Relaxed structures: In0.3125Al0.6875As0.5P0.5/ZnS0.5625Te0.4375 on Ge(110)

Each layer is strained to the substrate's lattice, and an alloy is one quasirandom cell.

Bulk In0.3125Al0.6875As0.5P0.5, strained in its (110) plane (11 Al, 8 As, 5 In and 8 P atoms), relaxed in r2SCAN+rVV10:
32
Lattice="7.9903 0 0 0 11.3 0 0 0 8.0773" pbc="T T T"
As 1.888 4.296 1.024
In 4.061 5.686 1.029
P 2.078 9.8 1.034
P 5.912 9.772 1.025
In 7.975 11.236 1.027
P 6.106 4.208 1.131
Al 7.921 5.721 1.08
Al 4.016 11.18 1.077
P 4.114 1.291 3.016
Al 5.997 2.774 3.015
P 7.97 7.133 3.014
Al 1.942 8.489 3.007
P 7.881 1.361 3.127
In 2.012 2.729 3.065
As 4.004 7.202 3.122
Al 6.039 8.527 3.051
As 5.994 4.318 4.93
As 1.992 4.416 5.027
Al 4.016 5.732 5.031
Al 7.966 5.782 4.987
As 1.972 9.904 5.021
P 6.019 9.871 5.031
Al 4.063 11.226 4.983
Al 7.924 11.272 5.028
P 7.969 1.273 6.967
In 1.967 2.78 7.025
As 4.015 7.173 6.978
Al 5.997 8.569 7.045
As 4.018 1.2 7.082
In 6.027 2.844 7.081
As 7.962 7.104 7.089
Al 1.989 8.529 7.088

A superlattice of the two layers (22 Al, 16 As, 10 In, 16 P, 18 S, 14 Te and 32 Zn atoms), relaxed in r2SCAN:
128
Lattice="7.9903 0 0 0 11.3 0 0 0 32.3213" pbc="T T T"
As 1.908 4.2 0.914
Al 4.005 0.042 1.083
P 2.114 9.933 1.148
P 5.864 9.892 1.124
P 6.084 4.129 1.151
In 4.043 5.581 1.215
Al 7.937 5.583 1.215
In 7.972 11.241 1.221
P 7.97 7.169 3.026
P 4.112 1.352 3.073
In 2.008 2.768 3.057
Al 5.987 2.816 3.095
Al 1.952 8.546 3.056
Al 6.027 8.587 3.095
As 4.003 7.246 3.177
P 7.875 1.425 3.258
As 5.993 4.383 4.988
As 1.984 4.466 5.026
Al 7.965 5.846 5.025
Al 4.057 11.251 5.018
Al 7.925 0.004 5.123
Al 4.007 5.783 5.097
As 1.967 9.929 5.09
P 6.018 9.901 5.091
P 7.971 1.319 7.048
In 1.966 2.835 7.039
As 4.013 1.248 7.104
In 6.025 2.889 7.125
As 7.963 7.144 7.132
As 4.009 7.204 7.054
Al 5.993 8.599 7.092
Al 1.988 8.566 7.153
As 1.885 4.322 9.149
P 5.908 9.82 9.127
In 4.056 5.716 9.185
Al 7.923 5.755 9.189
P 2.08 9.846 9.166
Al 4.013 11.227 9.179
In 7.974 11.28 9.182
P 6.107 4.245 9.258
P 4.119 1.328 11.119
Al 5.997 2.814 11.141
P 7.969 7.18 11.105
Al 1.946 8.529 11.131
Al 6.037 8.577 11.139
In 2.011 2.751 11.196
P 7.875 1.393 11.289
As 4.007 7.242 11.276
As 5.994 4.368 13.049
As 1.988 4.458 13.148
Al 7.974 5.823 13.065
As 1.978 9.944 13.146
P 6.016 9.917 13.112
Al 4.054 11.28 13.093
Al 7.936 0.027 13.212
Al 4.005 5.78 13.2
Al 5.991 8.451 14.982
In 6.027 2.819 15.141
P 0.019 1.297 15.192
As 3.98 1.263 15.179
In 1.967 2.856 15.159
As 0.008 7.084 15.158
As 3.987 7.095 15.231
Al 1.997 8.517 15.159
Zn 0.167 0.037 17.13
Zn 0.002 5.629 17.129
Zn 3.997 5.599 17.148
S 1.987 9.784 17.135
S 6 4.267 17.23
Te 6.013 9.825 17.204
Zn 3.844 11.289 17.228
S 1.994 4.281 17.285
S 0.062 1.477 18.992
Zn 5.982 2.66 18.959
Zn 2.006 8.288 18.99
S 3.943 1.447 19.096
Zn 2.016 2.825 19.136
S 0.058 6.926 19.11
S 3.943 6.933 19.083
Zn 5.988 8.098 19.154
Zn 0.014 0.172 20.906
Zn 0.189 5.543 20.994
Zn 3.843 5.592 20.968
S 2.041 4.127 21.103
Te 5.983 4.131 21.102
Te 2.028 9.891 21.072
Te 5.965 9.909 21.055
Zn 3.98 0.298 21.169
Te 0.041 1.43 23.193
Zn 2.124 2.971 23.196
Te 0.068 6.916 23.222
Te 3.956 6.941 23.196
Zn 6.02 8.465 23.173
S 3.941 1.465 23.264
Zn 5.849 2.824 23.369
Zn 2.001 8.63 23.355
Zn 3.853 0.1 25.251
S 5.974 4.146 25.294
S 2.027 4.152 25.26
Zn 3.998 5.438 25.324
S 2.044 9.882 25.304
Te 5.979 9.87 25.317
Zn 0.178 11.262 25.342
Zn 0.014 5.414 25.358
S 0.05 1.487 27.106
Zn 5.971 2.645 27.085
S 3.94 6.919 27.128
Zn 2.016 8.298 27.081
S 3.94 1.447 27.2
Zn 2.017 2.807 27.183
S 0.051 6.904 27.198
Zn 5.973 8.115 27.258
Zn 7.973 0.109 28.947
Zn 3.834 5.587 29.016
S 2.021 4.136 29.135
Zn 0.146 5.549 29.122
Zn 3.981 0.226 29.246
Te 5.954 4.123 29.222
Te 2.003 9.858 29.187
Te 5.962 9.858 29.216
Te 0.011 1.437 31.182
Zn 2.137 2.936 31.203
Te 3.968 7.056 31.172
Te 7.987 7.013 31.33
S 3.984 1.381 31.402
Zn 5.853 2.863 31.538
Zn 1.987 8.679 31.54
Zn 5.977 8.651 31.513
